Relaxed structures: amorphous C70Si24H6 at 2.014 g/cm³

A learned potential made each cell by melting and quenching, and DFT then relaxed it at 0 K.

A cell of the glass, at a fixed density (C73H6Si25), relaxed in r2SCAN+rVV10:
104
Lattice="10.933 0 0 0 10.933 0 0 0 10.933" pbc="T T T"
C 4.235 0.004 0.062
C 10.924 0.581 0.12
Si 0.323 6.315 0.152
C 10.305 3.592 0.324
C 7.063 7.868 0.304
Si 0.135 8.585 0.522
C 2.948 0.211 0.558
C 6.433 2.521 0.726
Si 7.359 10.507 0.919
Si 5.552 0.921 1.031
H 9.118 5.621 1.089
Si 2.657 3.702 1.383
C 0.245 0.909 1.661
C 10.128 3.314 1.744
Si 6.806 5.039 1.693
Si 2.163 1.406 1.842
C 6.474 3.326 1.877
Si 1.385 5.572 2.004
C 9.012 5.45 2.151
Si 7.269 7.632 2.183
C 10.362 2.033 2.277
C 5.878 6.404 2.509
Si 2.97 7.281 2.646
C 9.526 4.224 2.651
Si 0.86 8.996 2.742
C 0.132 10.728 2.677
C 4.565 6.206 2.767
C 7.176 10.269 2.796
C 5.223 0.967 2.917
C 8.521 6.485 2.922
Si 3.966 4.395 3.231
C 7.612 9.023 3.318
Si 5.651 2.786 3.404
C 6.263 0.058 3.538
C 2.697 1.039 3.619
C 9.877 1.661 3.556
C 10.261 0.272 3.729
C 4.023 0.686 3.771
C 9.223 3.932 4.012
Si 1.684 6.08 4.187
C 8.494 6.351 4.346
C 9.315 2.583 4.517
C 0.412 8.439 4.477
C 7.86 8.738 4.636
H 6.46 2.763 4.654
C 2.822 4.681 4.656
C 1.924 0.881 4.799
H 0.926 1.291 4.806
C 8.783 5.038 4.826
C 9.937 10.472 4.861
C 5.789 10.638 4.87
C 4.453 0.065 4.967
C 8.064 7.442 5.212
C 10.572 9.302 5.249
C 0.942 7.353 5.29
C 7.801 9.841 5.611
C 8.768 10.781 5.663
C 8.841 2.338 5.901
C 2.674 4.557 5.936
C 2.345 0.257 5.975
C 6.396 10.026 5.953
C 3.68 10.757 6.109
C 8.496 4.804 6.174
C 8.655 1.001 6.543
C 7.894 7.248 6.614
C 8.465 3.465 6.655
C 0.873 7.464 6.7
H 1.39 2.333 6.816
C 8.08 5.91 6.973
Si 10.805 9.026 7.065
C 2.401 4.74 7.201
C 5.669 9.748 7.16
C 4.325 10.225 7.299
Si 1.236 0.027 7.419
C 0.829 1.857 7.631
H 6.791 2.829 7.71
Si 1.791 6.362 7.8
C 8.407 0.577 7.869
C 7.787 3.272 7.937
C 7.488 8.093 8.032
C 7.737 5.717 8.311
C 6.295 9.053 8.26
Si 8.908 9.71 8.424
C 3.696 10.265 8.634
C 0.583 2.626 8.719
Si 1.847 4 8.804
C 7.589 4.446 8.777
C 2.312 10.49 8.823
C 7.444 6.908 8.992
Si 8.21 1.92 9.188
H 10.215 4.704 9.475
C 5.86 9.431 9.583
C 4.623 10.181 9.765
Si 2.333 6.21 9.964
Si 10.405 2.119 10.12
C 7.201 4.222 10.093
Si 3.668 4.209 10.224
C 7.102 6.717 10.346
C 7.052 2.834 10.436
Si 1.541 10.439 10.505
C 10.346 4.777 10.557
C 6.64 9.099 10.824
Si 9.493 10.212 10.804
C 6.99 5.396 10.87

A cell of the glass, at a fixed density (C72H6Si25), relaxed in r2SCAN+rVV10:
103
Lattice="10.9053 0 0 0 10.9053 0 0 0 10.9053" pbc="T T T"
H 2.064 1.236 0.172
Si 9.227 4.669 0.185
C 3.468 10.59 0.207
Si 6.944 0.735 0.431
Si 6.885 5.194 0.374
C 4.537 3.975 0.543
C 8.936 0.434 0.575
C 9.454 2.874 0.672
C 3.285 4.581 0.684
C 3.966 9.475 0.658
C 0.835 7.866 0.938
H 2.607 6.844 1.197
Si 9.954 8.482 1.314
C 5.879 1.959 1.462
C 1.549 6.766 1.474
C 4.961 3.028 1.573
Si 5.485 8.924 1.657
C 9.723 5.557 1.776
C 6.245 10.582 1.822
C 2.513 4.607 1.898
C 9.34 0.234 1.997
C 9.817 2.634 2
C 1.309 5.497 2.037
C 9.314 6.943 2.053
C 0.003 4.919 2.284
C 5.843 0.883 2.451
C 9.428 9.814 2.523
C 9.576 1.441 2.71
C 4.206 3.134 2.843
C 10.644 3.529 2.753
C 8.248 7.153 2.904
C 3.035 3.928 2.99
Si 7.096 5.66 3.05
Si 5.349 7.295 3.508
C 5.416 1.234 3.803
C 7.973 8.294 3.788
H 1.252 9.198 3.899
C 8.895 9.479 3.858
C 10.216 1.564 4.019
C 4.646 2.394 3.984
C 10.899 2.926 3.986
C 6.778 8.102 4.537
Si 2.406 4.344 4.72
Si 3.314 6.691 4.84
C 10.222 0.482 4.898
C 5.64 0.581 5.024
C 0.582 3.803 5.019
C 1.405 9.139 4.984
C 9.129 10.301 4.987
Si 7.918 5.049 5.424
C 2.134 8.123 5.488
Si 3.844 2.77 5.703
C 6.506 8.502 5.869
Si 0.787 10.715 5.854
C 10.75 4.311 6.057
H 4.508 8.956 6.084
C 5.572 0.529 6.259
C 9.296 4.155 6.258
C 8.487 10.133 6.328
C 4.259 6.859 6.49
C 5.157 8.156 6.501
C 7.265 9.376 6.62
Si 2.599 0.956 6.677
H 8.281 2.436 6.837
C 6.73 5.006 6.863
Si 2.607 7.586 7.227
C 4.364 3.613 7.34
Si 1.021 5.289 7.333
C 8.552 3.372 7.383
Si 4.954 5.406 7.389
C 8.881 10.757 7.535
C 6.018 0.382 7.572
C 7.196 4.001 7.665
Si 10.64 0.239 7.882
C 6.701 9.918 7.934
C 3.021 10.662 8.129
Si 2.67 3.628 8.159
C 1.972 1.9 8.279
Si 5.173 8.659 8.286
C 0.481 1.899 8.446
C 6.245 1.367 8.509
C 3.404 9.282 8.467
Si 5.755 3.181 8.582
C 9.173 2.807 8.661
C 7.935 10.498 8.709
C 10.654 2.977 8.848
C 2.682 0.756 9.039
C 4.613 5.689 9.315
C 7.357 0.936 9.388
C 10.787 10.017 9.352
C 8.533 1.934 9.526
Si 0.248 4.784 9.47
C 4.829 7.242 9.682
Si 2.748 5.082 9.895
C 0.734 9.321 9.998
Si 3.284 8.413 10.124
C 5.375 4.423 10.209
H 7.454 8.1 10.158
Si 9.13 9.801 10.272
C 2.751 0.634 10.48
C 1.465 8.439 10.711
C 9.095 1.76 10.854
Si 6.301 7.453 10.878

A cell of the glass, at a fixed density (C72H6Si25), relaxed in r2SCAN+rVV10:
103
Lattice="10.9053 0 0 0 10.9053 0 0 0 10.9053" pbc="T T T"
Si 4.343 8.364 0.034
Si 5.714 0.282 0.171
Si 0.748 2.855 0.173
H 9.44 0.141 0.279
Si 4.139 2.089 0.521
Si 7.535 2.85 0.54
C 1.478 10.272 0.6
C 2.234 3.74 0.791
C 9.181 3.786 0.807
H 0.185 7.421 0.912
C 9.141 5.312 0.98
C 10.413 3.271 1.448
C 10.641 7.846 1.797
Si 5.215 9.598 1.847
C 0.817 10.173 1.806
C 4.599 2.829 2.161
C 2.377 3.755 2.166
C 9.261 5.82 2.312
H 0.808 0.176 2.398
C 0.068 9.06 2.384
Si 6.345 3.034 2.594
C 9.738 7.089 2.629
C 10.801 3.578 2.736
C 3.705 3.661 2.776
C 1.285 3.707 3.105
C 8.9 4.883 3.422
C 5.22 9.517 3.592
H 8.223 2.109 3.742
C 10.243 9.105 3.67
C 7.154 1.89 3.799
C 9.786 3.902 3.779
C 6.457 4.536 3.773
C 9.48 7.844 3.84
C 3.957 4.219 4.105
C 7.622 5.225 4.087
C 1.577 3.945 4.426
C 10.831 0.63 4.495
C 1.302 0.822 4.468
C 10.155 10.228 4.492
C 5.227 4.586 4.592
C 2.457 0.886 4.938
C 8.595 7.467 4.916
C 5.332 9.478 4.874
C 6.73 1.442 5.001
C 2.839 4.208 4.987
C 9.903 1.579 5.095
C 9.77 3.095 5.086
H 0.765 3.988 5.104
C 7.793 6.296 5.097
C 9.114 10.312 5.547
Si 5.273 0.413 5.556
C 8.934 0.835 5.766
C 3.536 0.859 5.769
C 5.34 4.821 5.985
Si 8.095 8.824 6.119
C 7.704 1.537 6.232
Si 8.407 3.355 6.369
C 2.958 4.321 6.401
H 9.875 5.835 6.376
Si 5.791 8.41 6.373
C 10.371 3.639 6.48
Si 7.031 5.328 6.593
C 10.593 5.083 6.688
C 4.265 4.579 6.893
Si 10.046 9.427 7.247
C 5.936 0.248 7.292
C 0.614 2.985 7.304
C 0.799 5.442 7.403
Si 3.092 0.216 7.507
C 7.037 1.016 7.48
C 1.791 4.106 7.457
Si 0.996 1.033 7.711
C 0.916 6.801 8.049
C 0.242 8.091 7.953
Si 5.008 9.868 8.182
C 4.527 4.367 8.357
C 10.458 0.025 8.461
Si 2.996 3.233 8.849
C 9.66 1.256 8.862
C 2.488 1.395 8.921
Si 6.347 4.82 8.857
Si 10.615 2.885 8.986
Si 7.837 1.633 9.054
Si 2.174 6.815 9.343
Si 10.879 9.148 9.529
C 7.376 3.446 9.588
Si 9.054 4.264 9.841
Si 3.801 5.328 9.86
C 6.224 6.428 9.972
C 5.542 9.561 9.976
C 7.207 7.512 10.089
C 6.911 8.898 10.104
C 8.627 7.31 10.308
C 2.558 8.311 10.31
C 9.267 8.572 10.335
C 8.194 9.558 10.357
C 4.96 6.638 10.454
C 1.517 9.178 10.55
C 9.05 5.943 10.636
C 3.317 3.717 10.677
Si 2.151 1.006 10.801
C 7.431 0.994 10.822
C 8.436 10.834 10.82
